Relaxed structures from a DFT study of a neutral B atom on Ga's site in H-covered GaN(0001)-2×2 with N adatoms

They can include metastable forms and reference structures, such as a clean host or a free molecule. Learned potentials proposed many of the starting structures, and made any amorphous part.

A slab (B4F9Ga59H15N63), relaxed in r2SCAN+rVV10 with the first 45 atoms held:
150
Lattice="11.0051 0 0 -5.5026 9.5307 0 0 0 27.5" pbc="T T F"
F 0.544 0.077 6
F 2.546 1.078 6
F 7.915 2.021 6
F 6.047 3.254 6
F 8.049 4.255 6
F 2.412 5.198 6
F 0.545 6.431 6
F 2.546 7.432 6
F -3.091 8.375 6
B 1.834 0 6.457
B 7.337 3.177 6.457
B 1.834 6.354 6.457
H 7.337 0 6.987
H -0.917 1.588 6.987
H 4.586 1.588 6.987
H 1.834 3.177 6.987
H -0.917 4.765 6.987
H 4.585 4.765 6.987
H -3.668 6.354 6.987
H -0.917 7.942 6.987
H 4.585 7.942 6.987
N 1.834 0 7.997
N 7.337 0 7.997
N -0.917 1.588 7.997
N 4.586 1.588 7.997
N 1.834 3.177 7.997
N 7.337 3.177 7.997
N -0.917 4.765 7.997
N 4.585 4.765 7.997
N -3.668 6.354 7.997
N 1.834 6.354 7.997
N -0.917 7.942 7.997
N 4.585 7.942 7.997
Ga 3.668 0 8.635
Ga 9.171 0 8.635
Ga 0.917 1.588 8.635
Ga 6.42 1.588 8.635
Ga -1.834 3.177 8.635
Ga 3.668 3.177 8.635
Ga 0.917 4.765 8.635
Ga 6.42 4.765 8.635
Ga -1.834 6.354 8.635
Ga 3.668 6.354 8.635
Ga -4.585 7.942 8.635
Ga 0.917 7.942 8.635
N 3.677 0 10.575
N 0.914 1.594 10.582
N 6.417 1.583 10.578
N -1.829 3.179 10.575
N 3.671 3.177 10.567
N 0.913 4.762 10.575
N 6.416 4.771 10.585
N -1.834 6.354 10.57
N 3.675 6.353 10.578
N 0.914 7.948 10.585
N 6.415 7.934 10.575
N 3.667 9.529 10.567
Ga 7.338 0.003 11.234
Ga 4.587 1.587 11.227
Ga 10.08 1.59 11.224
Ga 1.837 3.184 11.224
Ga 7.339 3.173 11.217
Ga -0.916 4.764 11.227
Ga 4.582 4.766 11.234
Ga 1.836 6.35 11.217
Ga -3.668 6.358 11.234
Ga -0.921 7.944 11.234
Ga 4.586 7.941 11.227
Ga -3.664 9.524 11.207
N 7.345 0.008 13.177
N 4.584 1.589 13.165
N 10.072 1.587 13.161
N 1.843 3.19 13.161
N 7.343 3.168 13.168
N -0.917 4.765 13.165
N 4.574 4.763 13.177
N 1.839 6.343 13.168
N -3.663 6.364 13.177
N -0.929 7.942 13.177
N 4.585 7.944 13.165
N -3.66 9.517 13.152
Ga 0.918 1.587 13.744
Ga 3.668 0.012 13.828
Ga 6.408 1.59 13.827
Ga -1.826 3.184 13.828
Ga 3.67 3.164 13.833
Ga 0.907 4.762 13.828
Ga 6.421 4.764 13.783
Ga -1.827 6.342 13.832
Ga 3.673 6.365 13.827
Ga 0.918 7.941 13.783
Ga 6.409 7.948 13.828
Ga 3.679 9.523 13.833
N 0.917 1.588 15.638
N 6.42 4.765 15.701
N 0.917 7.942 15.701
N 3.669 0.026 15.785
N 6.396 1.588 15.781
N -1.812 3.191 15.785
N 3.67 3.151 15.788
N 0.894 4.753 15.785
N -1.822 6.333 15.784
N 3.68 6.374 15.781
N 6.397 7.954 15.785
N 3.691 9.517 15.788
Ga 1.806 0.049 16.372
Ga -0.86 1.589 16.372
Ga 1.806 3.128 16.372
Ga 7.336 3.193 16.367
Ga 4.6 4.758 16.367
Ga 7.323 6.344 16.367
Ga 1.821 6.363 16.367
Ga -0.902 7.95 16.367
Ga 1.833 9.514 16.367
Ga 4.589 1.588 16.521
Ga -0.918 4.767 16.521
Ga 4.584 7.939 16.521
N 1.695 0.242 18.281
N -0.638 1.589 18.28
N 1.694 2.935 18.28
N 7.369 3.216 18.269
N 4.603 4.718 18.269
N 1.784 6.345 18.269
N 7.286 6.363 18.269
N -0.899 7.99 18.269
N 1.867 9.492 18.269
N 4.604 1.588 18.695
N -0.926 4.781 18.695
N 4.576 7.926 18.695
B 0.917 1.589 18.769
Ga 9.183 0.162 19.013
Ga 6.632 1.588 19.025
Ga 9.183 3.015 19.014
Ga 3.523 3.248 19.014
Ga 1.052 4.674 19.014
Ga 6.42 4.765 18.994
Ga 3.562 6.17 19.025
Ga -1.94 6.538 19.024
Ga 0.917 7.942 18.994
Ga -4.451 8.033 19.014
Ga -1.98 9.46 19.014
H 0.917 1.589 20.007
N 8.346 1.588 20.215
N 2.705 4.685 20.215
N -2.797 8.022 20.215
H 6.42 4.765 20.569
H 0.917 7.942 20.569
H 8.39 1.588 21.23
H 2.684 4.647 21.23
H -2.819 8.06 21.23

A slab (B4F9Ga59H15N63), relaxed in r2SCAN+rVV10 with the first 45 atoms held:
150
Lattice="11.0051 0 0 -5.5026 9.5307 0 0 0 27.5" pbc="T T F"
F 0.544 0.077 6
F 2.546 1.078 6
F 7.915 2.021 6
F 6.047 3.254 6
F 8.049 4.255 6
F 2.412 5.198 6
F 0.545 6.431 6
F 2.546 7.432 6
F -3.091 8.375 6
B 1.834 0 6.457
B 7.337 3.177 6.457
B 1.834 6.354 6.457
H 7.337 0 6.987
H -0.917 1.588 6.987
H 4.586 1.588 6.987
H 1.834 3.177 6.987
H -0.917 4.765 6.987
H 4.585 4.765 6.987
H -3.668 6.354 6.987
H -0.917 7.942 6.987
H 4.585 7.942 6.987
N 1.834 0 7.997
N 7.337 0 7.997
N -0.917 1.588 7.997
N 4.586 1.588 7.997
N 1.834 3.177 7.997
N 7.337 3.177 7.997
N -0.917 4.765 7.997
N 4.585 4.765 7.997
N -3.668 6.354 7.997
N 1.834 6.354 7.997
N -0.917 7.942 7.997
N 4.585 7.942 7.997
Ga 3.668 0 8.635
Ga 9.171 0 8.635
Ga 0.917 1.588 8.635
Ga 6.42 1.588 8.635
Ga -1.834 3.177 8.635
Ga 3.668 3.177 8.635
Ga 0.917 4.765 8.635
Ga 6.42 4.765 8.635
Ga -1.834 6.354 8.635
Ga 3.668 6.354 8.635
Ga -4.585 7.942 8.635
Ga 0.917 7.942 8.635
N 9.175 0.001 10.569
N 0.914 1.595 10.583
N 6.42 1.584 10.573
N -1.828 3.177 10.578
N 3.669 3.177 10.567
N 0.914 4.76 10.577
N 6.415 4.771 10.583
N -1.837 6.351 10.569
N 3.675 6.355 10.577
N 0.914 7.948 10.584
N 6.417 7.937 10.578
N -1.83 9.529 10.573
Ga 7.34 0.005 11.228
Ga -0.918 1.592 11.233
Ga 4.588 1.584 11.217
Ga 1.836 3.181 11.231
Ga 7.338 3.175 11.217
Ga -0.916 4.763 11.227
Ga 4.581 4.766 11.231
Ga 1.837 6.349 11.215
Ga 7.334 6.356 11.233
Ga -0.924 7.942 11.228
Ga 4.587 7.941 11.227
Ga -3.667 9.529 11.217
N 4.591 1.58 13.146
N 7.35 0.011 13.167
N -0.921 1.593 13.177
N 1.844 3.188 13.172
N 7.338 3.174 13.167
N -0.917 4.764 13.167
N 4.571 4.762 13.172
N 1.84 6.344 13.167
N -3.671 6.359 13.177
N -0.933 7.936 13.167
N 4.586 7.942 13.167
N -3.667 9.528 13.167
Ga 3.675 0.012 13.826
Ga 0.925 1.596 13.793
Ga 6.406 1.589 13.826
Ga 3.685 3.148 13.818
Ga -1.835 3.187 13.827
Ga 0.907 4.765 13.827
Ga 6.409 4.763 13.793
Ga -1.836 6.34 13.825
Ga 3.674 6.362 13.827
Ga 0.915 7.946 13.765
Ga 6.412 7.948 13.827
Ga 3.681 9.526 13.825
N 0.939 1.619 15.72
N 6.383 4.762 15.72
N 0.911 7.954 15.676
N 3.679 0.013 15.762
N 6.404 1.586 15.762
N 3.706 3.111 15.751
N -1.834 3.196 15.784
N 0.895 4.765 15.793
N -1.848 6.32 15.776
N 3.68 6.373 15.793
N 6.403 7.951 15.784
N 3.705 9.526 15.776
Ga 1.811 6.394 16.349
Ga -0.911 7.936 16.347
Ga 1.837 9.522 16.347
Ga 1.84 0.029 16.371
Ga -0.877 1.607 16.381
Ga 1.888 3.178 16.364
Ga 7.308 3.186 16.371
Ga 4.558 4.719 16.364
Ga 7.301 6.328 16.381
Ga -0.934 4.764 16.493
Ga 4.595 7.956 16.493
Ga 4.608 1.549 16.603
N -0.904 7.865 18.238
N 1.895 9.481 18.238
N 1.827 0.081 18.278
N -0.787 1.66 18.29
N 7.27 3.223 18.278
N 2.023 3.315 18.29
N 4.371 4.67 18.29
N 7.21 6.276 18.29
N 1.777 6.453 18.252
N 4.691 1.406 18.581
N -0.966 4.763 18.7
N 4.613 7.984 18.7
B 3.194 3.998 18.904
Ga 9.137 0.192 19.026
Ga 6.56 1.544 18.996
Ga 1.044 1.688 19.018
Ga 9.056 3.037 19.041
Ga 6.27 4.705 19.018
Ga 0.964 4.871 18.999
Ga 3.553 6.365 18.998
Ga -1.983 6.48 19.026
Ga -4.406 7.972 19.041
Ga 0.881 8.005 18.976
Ga -1.866 9.387 18.996
N 2.719 4.821 20.113
N 8.26 1.589 20.231
N -2.755 7.937 20.231
H 1.044 1.775 20.584
H 6.195 4.749 20.584
H 0.878 8.01 20.553
H 2.903 4.503 21.058
H 8.268 1.587 21.247
H -2.757 7.929 21.247

A slab (B4F9Ga59H15N63), relaxed in r2SCAN+rVV10 with the first 45 atoms held:
150
Lattice="11.0051 0 0 -5.5026 9.5307 0 0 0 27.5" pbc="T T F"
F 0.544 0.077 6
F 2.546 1.078 6
F 7.915 2.021 6
F 6.047 3.254 6
F 8.049 4.255 6
F 2.412 5.198 6
F 0.545 6.431 6
F 2.546 7.432 6
F -3.091 8.375 6
B 1.834 0 6.457
B 7.337 3.177 6.457
B 1.834 6.354 6.457
H 7.337 0 6.987
H -0.917 1.588 6.987
H 4.586 1.588 6.987
H 1.834 3.177 6.987
H -0.917 4.765 6.987
H 4.585 4.765 6.987
H -3.668 6.354 6.987
H -0.917 7.942 6.987
H 4.585 7.942 6.987
N 1.834 0 7.997
N 7.337 0 7.997
N -0.917 1.588 7.997
N 4.586 1.588 7.997
N 1.834 3.177 7.997
N 7.337 3.177 7.997
N -0.917 4.765 7.997
N 4.585 4.765 7.997
N -3.668 6.354 7.997
N 1.834 6.354 7.997
N -0.917 7.942 7.997
N 4.585 7.942 7.997
Ga 3.668 0 8.635
Ga 9.171 0 8.635
Ga 0.917 1.588 8.635
Ga 6.42 1.588 8.635
Ga -1.834 3.177 8.635
Ga 3.668 3.177 8.635
Ga 0.917 4.765 8.635
Ga 6.42 4.765 8.635
Ga -1.834 6.354 8.635
Ga 3.668 6.354 8.635
Ga -4.585 7.942 8.635
Ga 0.917 7.942 8.635
N 0.911 1.594 10.585
N 6.425 1.582 10.569
N -1.825 3.178 10.579
N 3.665 3.183 10.561
N 0.912 4.761 10.579
N 6.418 4.773 10.585
N -1.834 6.351 10.571
N 3.675 6.356 10.579
N 0.915 7.945 10.585
N 6.415 7.935 10.579
N -1.831 9.524 10.569
N 3.671 9.529 10.571
Ga 7.34 0.001 11.229
Ga 4.586 1.587 11.179
Ga 10.081 1.59 11.241
Ga 1.831 3.181 11.229
Ga 7.342 3.176 11.212
Ga -0.916 4.764 11.239
Ga 4.583 4.77 11.229
Ga 1.838 6.347 11.225
Ga -3.666 6.36 11.241
Ga -0.92 7.94 11.229
Ga 4.586 7.941 11.239
Ga -3.67 9.526 11.212
N 4.585 1.59 13.093
N 7.339 0.009 13.173
N 10.073 1.587 13.184
N 1.843 3.183 13.173
N 7.338 3.167 13.164
N -0.918 4.766 13.18
N 4.576 4.76 13.173
N 1.841 6.341 13.175
N -3.66 6.366 13.184
N -0.927 7.945 13.173
N 4.585 7.943 13.18
N -3.661 9.524 13.164
Ga 3.68 0.022 13.773
Ga 0.915 1.587 13.791
Ga 6.395 1.59 13.773
Ga -1.838 3.189 13.848
Ga 3.681 3.154 13.778
Ga 0.909 4.759 13.848
Ga 6.422 4.766 13.791
Ga 3.678 6.358 13.848
Ga 0.92 7.938 13.791
Ga 6.411 7.951 13.848
Ga -1.822 6.349 13.853
Ga 3.666 9.518 13.853
N 0.914 1.588 15.7
N 6.422 4.767 15.7
N 0.919 7.939 15.7
N 3.824 0.268 15.753
N 6.11 1.588 15.753
N 3.824 2.907 15.756
N 9.122 3.19 15.796
N 0.93 4.716 15.796
N 3.705 6.318 15.796
N -1.797 6.389 15.799
N -4.572 7.992 15.796
N 3.619 9.516 15.799
B 4.586 1.588 15.872
Ga 7.234 0.014 16.402
Ga 1.898 0.081 16.402
Ga -0.911 1.588 16.376
Ga 1.898 3.095 16.402
Ga 7.234 3.162 16.402
Ga 4.625 4.669 16.402
Ga 7.334 6.348 16.376
Ga 1.832 6.358 16.376
Ga -0.878 8.038 16.402
Ga -0.917 4.765 16.554
Ga 4.586 7.942 16.554
N 7.272 0.006 18.293
N 1.872 0.053 18.293
N -0.864 1.589 18.263
N 1.872 3.124 18.293
N 7.272 3.17 18.293
N 4.612 4.706 18.293
N 7.31 6.308 18.263
N 1.808 6.4 18.263
N -0.89 8.001 18.293
N -0.917 4.765 18.686
N 4.586 7.942 18.686
Ga 9.069 0.16 19.035
Ga 0.929 1.588 19.015
Ga 9.069 3.017 19.036
Ga 1.107 4.756 19.036
Ga 6.414 4.755 19.015
Ga 3.581 6.185 19.036
Ga -1.921 6.522 19.035
Ga -4.396 7.951 19.036
Ga 0.911 7.952 19.015
Ga 6.507 1.588 19.202
Ga 3.625 3.252 19.202
Ga -1.878 9.455 19.202
N 4.586 1.588 19.369
N 8.287 1.588 20.274
N 2.735 4.793 20.274
N -2.767 7.914 20.274
H 0.893 1.588 20.586
H 6.432 4.787 20.586
H 0.93 7.92 20.587
H 8.351 1.588 21.287
H 2.703 4.848 21.287
H -2.799 7.858 21.287

A slab (B4F9Ga59H15N63), relaxed in r2SCAN+rVV10 with the first 45 atoms held:
150
Lattice="11.0051 0 0 -5.5026 9.5307 0 0 0 27.5" pbc="T T F"
F 0.544 0.077 6
F 2.546 1.078 6
F 7.915 2.021 6
F 6.047 3.254 6
F 8.049 4.255 6
F 2.412 5.198 6
F 0.545 6.431 6
F 2.546 7.432 6
F -3.091 8.375 6
B 1.834 0 6.457
B 7.337 3.177 6.457
B 1.834 6.354 6.457
H 7.337 0 6.987
H -0.917 1.588 6.987
H 4.586 1.588 6.987
H 1.834 3.177 6.987
H -0.917 4.765 6.987
H 4.585 4.765 6.987
H -3.668 6.354 6.987
H -0.917 7.942 6.987
H 4.585 7.942 6.987
N 1.834 0 7.997
N 7.337 0 7.997
N -0.917 1.588 7.997
N 4.586 1.588 7.997
N 1.834 3.177 7.997
N 7.337 3.177 7.997
N -0.917 4.765 7.997
N 4.585 4.765 7.997
N -3.668 6.354 7.997
N 1.834 6.354 7.997
N -0.917 7.942 7.997
N 4.585 7.942 7.997
Ga 3.668 0 8.635
Ga 9.171 0 8.635
Ga 0.917 1.588 8.635
Ga 6.42 1.588 8.635
Ga -1.834 3.177 8.635
Ga 3.668 3.177 8.635
Ga 0.917 4.765 8.635
Ga 6.42 4.765 8.635
Ga -1.834 6.354 8.635
Ga 3.668 6.354 8.635
Ga -4.585 7.942 8.635
Ga 0.917 7.942 8.635
N 3.672 0.002 10.58
N 9.172 0.004 10.571
N 0.912 1.592 10.576
N 6.413 1.582 10.578
N -1.824 3.176 10.58
N 3.67 3.177 10.56
N 0.913 4.761 10.568
N 6.414 4.772 10.586
N -1.833 6.35 10.57
N 3.674 6.352 10.579
N 0.915 7.946 10.586
N 6.419 7.939 10.579
Ga 1.832 0.004 11.224
Ga 7.338 0.004 11.232
Ga -0.912 1.59 11.241
Ga 4.581 1.593 11.23
Ga 1.834 3.18 11.206
Ga 7.339 3.172 11.21
Ga -0.909 4.762 11.23
Ga 4.577 4.761 11.235
Ga 1.834 6.343 11.219
Ga -3.667 6.358 11.232
Ga -0.922 7.943 11.227
Ga 4.586 7.941 11.22
N 1.841 3.186 13.121
N 1.83 0.012 13.181
N 7.344 0.01 13.177
N -0.905 1.59 13.19
N 4.57 1.603 13.171
N 7.341 3.166 13.158
N -0.898 4.76 13.171
N 4.561 4.75 13.18
N 1.834 6.326 13.171
N -3.661 6.363 13.177
N -0.929 7.939 13.166
N 4.586 7.945 13.155
Ga 3.673 0.009 13.815
Ga 0.945 1.634 13.82
Ga 6.396 1.593 13.819
Ga -1.831 3.187 13.815
Ga 0.93 4.721 13.849
Ga 6.411 4.76 13.769
Ga -1.819 6.334 13.823
Ga 3.674 6.367 13.811
Ga 0.92 7.93 13.769
Ga 6.408 7.953 13.821
Ga 3.683 9.524 13.825
Ga 3.623 3.165 13.853
N 6.378 4.755 15.682
N 0.93 7.9 15.682
N 3.684 0.006 15.761
N 9.212 0.009 15.775
N 6.346 1.596 15.771
N 1.048 1.815 15.756
N -1.837 3.194 15.761
N 3.424 3.157 15.817
N 1.023 4.544 15.815
N -1.791 6.294 15.774
N 3.687 6.387 15.759
N -4.598 7.983 15.772
Ga 1.836 0.089 16.345
Ga -0.841 1.634 16.344
B 1.827 3.164 16.343
Ga 7.311 3.192 16.35
Ga 4.536 4.74 16.332
Ga 1.837 6.298 16.332
Ga 7.326 6.333 16.341
Ga -0.891 7.929 16.35
Ga 1.821 9.511 16.341
Ga 4.51 1.606 16.497
Ga -0.863 4.709 16.497
Ga 4.59 7.949 16.512
N 1.829 3.168 17.9
N 1.806 0.044 18.245
N -0.865 1.587 18.245
N 7.308 3.212 18.249
N 4.629 4.755 18.228
N 7.312 6.314 18.24
N 1.803 6.386 18.228
N -0.872 7.935 18.249
N 1.811 9.49 18.24
N 4.565 1.576 18.65
N -0.918 4.741 18.651
N 4.576 7.927 18.688
Ga 0.965 1.672 18.85
Ga 3.545 3.288 18.885
Ga 1.075 4.715 18.885
Ga 9.092 0.139 19.006
Ga 6.574 1.583 18.998
Ga 9.082 3.022 19.01
Ga 6.409 4.764 18.977
Ga 3.566 6.176 18.99
Ga -1.916 6.485 18.997
Ga -4.425 7.943 19.007
Ga 0.921 7.933 18.977
Ga -1.924 9.377 19.01
N 2.671 4.626 20.119
N 8.252 1.58 20.221
N -2.758 7.936 20.221
H 1.103 1.911 20.402
H 6.401 4.779 20.552
H 0.938 7.933 20.552
H 2.615 4.529 21.128
H 8.253 1.58 21.237
H -2.758 7.938 21.237

A slab (B4F9Ga59H15N63), relaxed in r2SCAN+rVV10 with the first 45 atoms held:
150
Lattice="11.0051 0 0 -5.5026 9.5307 0 0 0 27.5" pbc="T T F"
F 0.544 0.077 6
F 2.546 1.078 6
F 7.915 2.021 6
F 6.047 3.254 6
F 8.049 4.255 6
F 2.412 5.198 6
F 0.545 6.431 6
F 2.546 7.432 6
F -3.091 8.375 6
B 1.834 0 6.457
B 7.337 3.177 6.457
B 1.834 6.354 6.457
H 7.337 0 6.987
H -0.917 1.588 6.987
H 4.586 1.588 6.987
H 1.834 3.177 6.987
H -0.917 4.765 6.987
H 4.585 4.765 6.987
H -3.668 6.354 6.987
H -0.917 7.942 6.987
H 4.585 7.942 6.987
N 1.834 0 7.997
N 7.337 0 7.997
N -0.917 1.588 7.997
N 4.586 1.588 7.997
N 1.834 3.177 7.997
N 7.337 3.177 7.997
N -0.917 4.765 7.997
N 4.585 4.765 7.997
N -3.668 6.354 7.997
N 1.834 6.354 7.997
N -0.917 7.942 7.997
N 4.585 7.942 7.997
Ga 3.668 0 8.635
Ga 9.171 0 8.635
Ga 0.917 1.588 8.635
Ga 6.42 1.588 8.635
Ga -1.834 3.177 8.635
Ga 3.668 3.177 8.635
Ga 0.917 4.765 8.635
Ga 6.42 4.765 8.635
Ga -1.834 6.354 8.635
Ga 3.668 6.354 8.635
Ga -4.585 7.942 8.635
Ga 0.917 7.942 8.635
N 3.668 3.178 10.538
N 3.681 0.021 10.585
N 9.171 0 10.568
N 0.928 1.608 10.592
N 6.395 1.588 10.585
N -1.826 3.177 10.57
N 0.928 4.744 10.584
N 6.397 4.766 10.592
N 3.682 6.334 10.584
N -1.834 6.354 10.568
N 0.913 7.949 10.578
N 6.416 7.935 10.57
Ga 7.33 0.013 11.223
Ga -0.911 1.592 11.223
Ga 7.341 3.172 11.202
Ga -0.905 4.761 11.216
Ga 7.331 6.35 11.223
Ga 1.836 6.35 11.2
Ga 4.583 7.93 11.216
Ga -0.925 7.954 11.223
Ga -3.666 9.525 11.202
Ga 4.561 1.631 11.261
Ga 1.883 3.18 11.266
Ga 4.558 4.725 11.266
N 7.356 3.166 13.142
N -0.873 4.758 13.148
N 1.833 6.355 13.139
N 4.57 7.901 13.148
N -3.669 9.508 13.142
N 7.314 0.044 13.161
N -0.886 1.593 13.159
N 4.453 1.817 13.226
N 2.098 3.182 13.233
N 4.449 4.539 13.233
N 7.317 6.329 13.159
N -0.944 7.984 13.161
Ga 3.656 0.085 13.802
Ga 0.986 1.606 13.752
Ga 6.352 1.641 13.802
Ga -1.815 3.188 13.804
B 3.676 3.164 13.789
Ga 0.974 4.745 13.799
Ga 6.37 4.714 13.752
Ga -1.826 6.341 13.804
Ga 3.657 6.294 13.799
Ga 6.401 7.931 13.804
Ga 0.911 7.952 13.755
Ga 3.675 9.517 13.804
N 3.677 3.162 15.449
N 3.675 0.026 15.744
N 0.921 1.582 15.656
N 6.394 1.595 15.745
N 0.896 4.769 15.739
N 6.423 4.758 15.656
N -1.819 6.329 15.749
N 3.676 6.374 15.738
N 0.915 7.946 15.663
N 6.393 7.936 15.75
N 3.682 9.506 15.749
N -1.816 3.197 15.75
Ga 1.866 3.161 16.241
Ga 4.583 4.73 16.241
Ga 1.819 0.011 16.332
Ga -0.889 1.586 16.327
Ga 7.334 3.195 16.332
Ga 7.325 6.328 16.328
Ga 1.822 6.374 16.325
Ga -0.899 7.946 16.328
Ga 1.822 9.516 16.328
Ga 4.566 1.623 16.395
Ga -0.908 4.761 16.487
Ga 4.584 7.932 16.486
N 1.849 3.134 18.148
N 4.615 4.731 18.148
N 1.811 0.028 18.229
N -0.864 1.58 18.229
N 7.324 3.211 18.229
N 7.317 6.304 18.229
N 1.813 6.39 18.223
N -0.87 7.935 18.227
N 1.817 9.486 18.227
N 4.586 1.588 18.627
N -0.904 4.753 18.66
N 4.589 7.925 18.66
Ga 0.94 1.605 18.931
Ga 6.394 4.754 18.931
Ga 9.093 0.136 18.996
Ga 6.586 1.583 18.98
Ga 9.095 3.024 18.999
Ga 3.596 3.301 18.969
Ga 1.102 4.744 18.957
Ga 3.594 6.183 18.958
Ga -1.913 6.489 18.996
Ga -4.415 7.932 18.999
Ga 0.92 7.936 18.968
Ga -1.913 9.384 18.98
N 8.257 1.581 20.207
N 2.771 4.731 20.172
N -2.746 7.936 20.207
H 0.971 1.673 20.506
H 6.319 4.761 20.506
H 0.919 7.938 20.542
H 8.255 1.58 21.223
H 2.772 4.729 21.188
H -2.745 7.938 21.223

A slab (B4F9Ga59H15N63), relaxed in r2SCAN+rVV10 with the first 45 atoms held:
150
Lattice="11.0051 0 0 -5.5026 9.5307 0 0 0 27.5" pbc="T T F"
F 0.544 0.077 6
F 2.546 1.078 6
F 7.915 2.021 6
F 6.047 3.254 6
F 8.049 4.255 6
F 2.412 5.198 6
F 0.545 6.431 6
F 2.546 7.432 6
F -3.091 8.375 6
B 1.834 0 6.457
B 7.337 3.177 6.457
B 1.834 6.354 6.457
H 7.337 0 6.987
H -0.917 1.588 6.987
H 4.586 1.588 6.987
H 1.834 3.177 6.987
H -0.917 4.765 6.987
H 4.585 4.765 6.987
H -3.668 6.354 6.987
H -0.917 7.942 6.987
H 4.585 7.942 6.987
N 1.834 0 7.997
N 7.337 0 7.997
N -0.917 1.588 7.997
N 4.586 1.588 7.997
N 1.834 3.177 7.997
N 7.337 3.177 7.997
N -0.917 4.765 7.997
N 4.585 4.765 7.997
N -3.668 6.354 7.997
N 1.834 6.354 7.997
N -0.917 7.942 7.997
N 4.585 7.942 7.997
Ga 3.668 0 8.635
Ga 9.171 0 8.635
Ga 0.917 1.588 8.635
Ga 6.42 1.588 8.635
Ga -1.834 3.177 8.635
Ga 3.668 3.177 8.635
Ga 0.917 4.765 8.635
Ga 6.42 4.765 8.635
Ga -1.834 6.354 8.635
Ga 3.668 6.354 8.635
Ga -4.585 7.942 8.635
Ga 0.917 7.942 8.635
N 0.913 1.594 10.55
N 3.653 0.005 10.585
N 9.186 0.016 10.576
N 6.418 1.582 10.57
N -1.813 3.161 10.585
N 3.647 3.172 10.576
N 0.921 4.739 10.585
N 6.416 4.771 10.585
N -1.835 6.355 10.562
N 3.675 6.353 10.57
N 0.914 7.948 10.585
N -4.582 7.958 10.585
Ga 7.35 0.007 11.222
Ga 4.587 1.587 11.211
Ga 7.351 3.17 11.205
Ga -0.916 4.764 11.211
Ga 4.573 4.758 11.222
Ga 1.834 6.338 11.205
Ga -3.671 6.37 11.222
Ga 4.586 7.941 11.211
Ga -0.93 7.952 11.222
Ga 1.81 0.041 11.253
Ga -0.869 1.59 11.269
Ga 1.809 3.136 11.269
N 4.598 1.59 13.138
N -0.925 4.778 13.138
N 4.578 7.932 13.138
N 7.389 0.018 13.16
N 1.707 0.221 13.229
N -0.663 1.588 13.236
N 1.708 2.956 13.236
N 7.387 3.159 13.151
N 4.543 4.729 13.16
N 1.825 6.301 13.151
N -3.677 6.407 13.16
N -0.959 7.976 13.16
Ga 6.42 4.764 13.747
Ga 0.918 7.941 13.747
Ga 9.248 0.01 13.805
Ga 3.619 0.062 13.8
B 0.918 1.588 13.784
Ga 6.419 1.59 13.802
Ga 3.621 3.115 13.805
Ga -1.759 3.167 13.8
Ga 0.888 4.695 13.8
Ga -1.834 6.353 13.806
Ga 3.667 6.355 13.802
Ga -4.614 8.016 13.8
N 0.918 1.588 15.394
N 3.681 0.03 15.742
N 6.397 1.589 15.748
N 3.681 3.147 15.745
N -1.815 3.202 15.742
N 0.885 4.761 15.742
N 6.42 4.765 15.656
N 3.679 6.373 15.748
N 0.917 7.942 15.656
N 6.388 7.947 15.742
N 3.688 9.505 15.745
N -1.823 6.334 15.751
Ga 1.806 0.048 16.255
Ga -0.861 1.589 16.254
Ga 1.806 3.128 16.254
Ga 7.333 3.195 16.321
Ga 4.603 4.76 16.32
Ga 7.323 6.342 16.32
Ga 1.821 6.366 16.321
Ga -0.9 7.949 16.32
Ga 1.83 9.513 16.32
Ga 4.59 1.588 16.489
Ga -0.919 4.768 16.489
Ga 4.584 7.938 16.489
N 1.803 0.054 18.164
N -0.855 1.589 18.164
N 1.803 3.123 18.164
N 7.318 3.218 18.222
N 4.63 4.761 18.221
N 7.31 6.317 18.222
N 1.808 6.39 18.222
N -0.872 7.947 18.222
N 1.815 9.49 18.222
N 4.588 1.588 18.65
N -0.919 4.768 18.65
N 4.584 7.94 18.65
Ga 0.917 1.589 18.936
Ga 9.103 0.148 18.959
Ga 6.597 1.589 18.984
Ga 9.103 3.029 18.96
Ga 3.574 3.31 18.959
Ga 1.079 4.751 18.96
Ga 6.42 4.766 18.963
Ga 3.579 6.2 18.984
Ga -1.923 6.508 18.983
Ga 0.917 7.942 18.963
Ga -4.423 7.957 18.96
Ga -1.928 9.398 18.96
N 8.295 1.589 20.18
N 2.731 4.73 20.18
N -2.772 7.978 20.18
H 0.917 1.589 20.509
H 6.42 4.765 20.538
H 0.917 7.942 20.538
H 8.321 1.588 21.195
H 2.718 4.707 21.195
H -2.785 8.001 21.195
